Relaxed crystal structures

Na5Hg2 (Ibam), relaxed in PBE:
{"group": "Ibam", "cell": {"a": 15.268, "b": 8.121, "c": 6.806}, "sites": [["Hg", "8j", 0.1245, 0.2668, 0], ["Na", "4a", 0, 0, 0.25], ["Na", "8f", 0.2323, 0, 0.25], ["Na", "8j", 0.0836, 0.6541, 0]]}

Na13Hg5 (I4/m), relaxed in PBE:
{"group": "I4/m", "cell": {"a": 12.481, "c": 6.905}, "sites": [["Hg", "2a", 0, 0, 0], ["Hg", "8h", 0.2023, 0.4166, 0], ["Na", "2b", 0, 0, 0.5], ["Na", "8h", 0.371, 0.0569, 0], ["Na", "16i", 0.1189, 0.1955, 0.2396]]}

Na13Hg5 (P-3m1), relaxed in PBE:
{"group": "P-3m1", "cell": {"a": 5.426, "c": 20.182}, "sites": [["Hg", "1a", 0, 0, 0], ["Hg", "2d", "1/3", "2/3", 0.2213], ["Hg", "2d", "1/3", "2/3", 0.3881], ["Na", "1b", 0, 0, 0.5], ["Na", "2c", 0, 0, 0.1668], ["Na", "2c", 0, 0, 0.3352], ["Na", "2d", "1/3", "2/3", 0.0563], ["Na", "2d", "1/3", "2/3", 0.5555], ["Na", "2d", "1/3", "2/3", 0.7248], ["Na", "2d", "1/3", "2/3", 0.8901]]}

Na5Hg2 (C2/c), relaxed in PBE:
{"group": "C2/c", "cell": {"a": 16.263, "b": 5.997, "c": 8.954, "beta": 98.31}, "sites": [["Hg", "8f", 0.098, 0.3215, 0.0854], ["Na", "8f", 0.1, 0.1709, 0.4328], ["Na", "8f", 0.2182, 0.6317, 0.3215], ["Na", "4e", 0, 0.6932, 0.25]]}

K5Hg2 (C2/c), no spin, relaxed in PBE:
{"group": "C2/c", "cell": {"a": 19.706, "b": 7.858, "c": 9.549, "beta": 97.89}, "sites": [["Hg", "8f", 0.109, 0.3012, 0.0824], ["K", "8f", 0.0896, 0.124, 0.4255], ["K", "8f", 0.221, 0.5835, 0.3195], ["K", "4e", 0, 0.5987, 0.25]]}
